Relaxed structures from a DFT study of BHCl2 adsorbed on W(110)

They can include metastable forms and reference structures, such as a clean host or a free molecule. Learned potentials proposed many of the starting structures, and made any amorphous part.

A slab (BCl2HW64), relaxed in rev-vdW-DF2 with the first 32 atoms held:
68
Lattice="10.9878 0 0 -3.6626 10.3594 0 0 0 22.5" pbc="T T F"
W 0 0 6
W 2.747 0 6
W 5.494 0 6
W 8.241 0 6
W -0.916 2.59 6
W 1.831 2.59 6
W 4.578 2.59 6
W 7.325 2.59 6
W -1.831 5.18 6
W 0.916 5.18 6
W 3.663 5.18 6
W 6.41 5.18 6
W -2.747 7.769 6
W 0 7.769 6
W 2.747 7.769 6
W 5.494 7.769 6
W 0.916 1.295 8.243
W 3.663 1.295 8.243
W 6.41 1.295 8.243
W 9.156 1.295 8.243
W 0 3.885 8.243
W 2.747 3.885 8.243
W 5.494 3.885 8.243
W 8.241 3.885 8.243
W -0.916 6.475 8.243
W 1.831 6.475 8.243
W 4.578 6.475 8.243
W 7.325 6.475 8.243
W -1.831 9.064 8.243
W 0.916 9.064 8.243
W 3.663 9.064 8.243
W 6.41 9.064 8.243
W 2.745 0 10.482
W 5.492 0.001 10.491
W 8.241 0 10.496
W -0.913 2.583 10.485
W 1.822 2.597 10.494
W 4.579 2.59 10.482
W 7.323 2.591 10.491
W -1.824 5.169 10.491
W 0.907 5.186 10.501
W 3.653 5.186 10.494
W 6.409 5.181 10.482
W -2.741 7.766 10.485
W 0.013 7.767 10.491
W 2.755 7.769 10.485
W 5.499 7.767 10.487
W -3.658 10.356 10.487
W 0.919 1.27 12.649
W 9.153 1.283 12.646
W 2.779 3.862 12.632
W 8.214 3.874 12.636
W 4.603 6.479 12.649
W 0.917 9.093 12.636
W 3.672 9.072 12.646
W 3.663 1.295 12.657
W 6.41 1.294 12.663
W 0.006 3.851 12.737
W 5.493 3.885 12.657
W -0.959 6.506 12.678
W 1.865 6.481 12.737
W 7.318 6.474 12.658
W -1.832 9.072 12.659
W 6.416 9.06 12.658
B 0.222 5.67 14.449
H -0.814 6.403 14.633
Cl -0.091 4.004 15.28
Cl 1.688 6.521 15.279

A slab (BCl2HW64), relaxed in rev-vdW-DF2 with the first 32 atoms held:
68
Lattice="10.9878 0 0 -3.6626 10.3594 0 0 0 22.5" pbc="T T F"
W 0 0 6
W 2.747 0 6
W 5.494 0 6
W 8.241 0 6
W -0.916 2.59 6
W 1.831 2.59 6
W 4.578 2.59 6
W 7.325 2.59 6
W -1.831 5.18 6
W 0.916 5.18 6
W 3.663 5.18 6
W 6.41 5.18 6
W -2.747 7.769 6
W 0 7.769 6
W 2.747 7.769 6
W 5.494 7.769 6
W 0.916 1.295 8.243
W 3.663 1.295 8.243
W 6.41 1.295 8.243
W 9.156 1.295 8.243
W 0 3.885 8.243
W 2.747 3.885 8.243
W 5.494 3.885 8.243
W 8.241 3.885 8.243
W -0.916 6.475 8.243
W 1.831 6.475 8.243
W 4.578 6.475 8.243
W 7.325 6.475 8.243
W -1.831 9.064 8.243
W 0.916 9.064 8.243
W 3.663 9.064 8.243
W 6.41 9.064 8.243
W 2.747 0.001 10.488
W 5.493 0.002 10.493
W 10.981 0.005 10.496
W 1.824 2.594 10.492
W 4.578 2.591 10.481
W 7.334 2.583 10.492
W 10.064 2.602 10.498
W -1.819 5.175 10.495
W 0.919 5.183 10.485
W 3.666 5.179 10.486
W 6.418 5.175 10.487
W -2.748 7.771 10.486
W -0.002 7.77 10.492
W 2.746 7.767 10.495
W 5.497 7.767 10.488
W 4.577 10.344 10.47
W 0.956 1.266 12.644
W 6.388 1.285 12.634
W 2.765 3.888 12.635
W 5.481 3.878 12.638
W -0.91 6.493 12.646
W 7.324 6.496 12.644
W 3.664 1.294 12.66
W 9.169 1.276 12.695
W 0.007 3.893 12.739
W 8.227 3.899 12.714
W 1.84 6.475 12.65
W 4.586 6.478 12.656
W -1.825 9.065 12.661
W 0.918 9.061 12.664
W 3.667 9.062 12.651
W 6.413 9.059 12.661
B 9.437 2.816 14.439
H 9.296 1.557 14.645
Cl 0.093 3.355 15.238
Cl 8.046 3.771 15.304

A slab (BCl2HW64), relaxed in rev-vdW-DF2 with the first 32 atoms held:
68
Lattice="10.9878 0 0 -3.6626 10.3594 0 0 0 22.5" pbc="T T F"
W 0 0 6
W 2.747 0 6
W 5.494 0 6
W 8.241 0 6
W -0.916 2.59 6
W 1.831 2.59 6
W 4.578 2.59 6
W 7.325 2.59 6
W -1.831 5.18 6
W 0.916 5.18 6
W 3.663 5.18 6
W 6.41 5.18 6
W -2.747 7.769 6
W 0 7.769 6
W 2.747 7.769 6
W 5.494 7.769 6
W 0.916 1.295 8.243
W 3.663 1.295 8.243
W 6.41 1.295 8.243
W 9.156 1.295 8.243
W 0 3.885 8.243
W 2.747 3.885 8.243
W 5.494 3.885 8.243
W 8.241 3.885 8.243
W -0.916 6.475 8.243
W 1.831 6.475 8.243
W 4.578 6.475 8.243
W 7.325 6.475 8.243
W -1.831 9.064 8.243
W 0.916 9.064 8.243
W 3.663 9.064 8.243
W 6.41 9.064 8.243
W 8.255 0.006 10.47
W -0.914 2.592 10.495
W 1.833 2.587 10.486
W 4.577 2.59 10.481
W 7.323 2.59 10.493
W -1.833 5.181 10.492
W 0.914 5.176 10.486
W 3.656 5.185 10.492
W 6.408 5.18 10.488
W 0.009 7.759 10.495
W 2.732 7.773 10.498
W 5.488 7.774 10.496
W 8.239 7.77 10.486
W -3.659 10.358 10.488
W -0.909 10.353 10.487
W 1.84 10.353 10.492
W 3.664 1.309 12.638
W 6.412 1.319 12.635
W 2.75 3.866 12.635
W 4.62 6.446 12.644
W -0.932 6.463 12.646
W -1.852 9.058 12.644
W 0.915 1.286 12.656
W 9.161 1.291 12.651
W 0.003 3.877 12.65
W 5.495 3.884 12.66
W 8.244 3.884 12.664
W 1.826 6.465 12.739
W 7.327 6.468 12.661
W 0.897 9.072 12.715
W 3.684 9.058 12.695
W 6.416 9.063 12.661
B 2.323 8.293 14.439
H 3.463 8.846 14.643
Cl 2.362 6.564 15.239
Cl 0.962 9.287 15.306

A slab (BCl2HW64), relaxed in rev-vdW-DF2 with the first 32 atoms held:
68
Lattice="10.9878 0 0 -3.6626 10.3594 0 0 0 22.5" pbc="T T F"
W 0 0 6
W 2.747 0 6
W 5.494 0 6
W 8.241 0 6
W -0.916 2.59 6
W 1.831 2.59 6
W 4.578 2.59 6
W 7.325 2.59 6
W -1.831 5.18 6
W 0.916 5.18 6
W 3.663 5.18 6
W 6.41 5.18 6
W -2.747 7.769 6
W 0 7.769 6
W 2.747 7.769 6
W 5.494 7.769 6
W 0.916 1.295 8.243
W 3.663 1.295 8.243
W 6.41 1.295 8.243
W 9.156 1.295 8.243
W 0 3.885 8.243
W 2.747 3.885 8.243
W 5.494 3.885 8.243
W 8.241 3.885 8.243
W -0.916 6.475 8.243
W 1.831 6.475 8.243
W 4.578 6.475 8.243
W 7.325 6.475 8.243
W -1.831 9.064 8.243
W 0.916 9.064 8.243
W 3.663 9.064 8.243
W 6.41 9.064 8.243
W 2.749 0.002 10.495
W 8.24 0 10.481
W 10.985 0 10.493
W 1.83 2.592 10.492
W 4.577 2.586 10.485
W 7.318 2.595 10.492
W 10.071 2.59 10.488
W 0.913 5.181 10.486
W 3.671 5.17 10.495
W 6.395 5.183 10.498
W 9.15 5.184 10.496
W -2.733 7.776 10.47
W 0.003 7.768 10.488
W 2.753 7.763 10.487
W 5.503 7.763 10.492
W 1.833 10.356 10.487
W 6.412 1.276 12.635
W 2.731 3.873 12.646
W 8.281 3.857 12.644
W 1.81 6.469 12.644
W 3.664 9.078 12.638
W 6.411 9.088 12.635
W 0.919 1.294 12.664
W 3.665 1.288 12.651
W 9.158 1.294 12.66
W 0.001 3.878 12.661
W 5.489 3.875 12.739
W -0.911 6.473 12.661
W 4.56 6.484 12.715
W 7.346 6.468 12.695
W -1.828 9.061 12.651
W 0.914 9.056 12.656
B 5.984 5.702 14.441
H 7.125 6.252 14.646
Cl 6.024 3.973 15.239
Cl 4.623 6.698 15.307
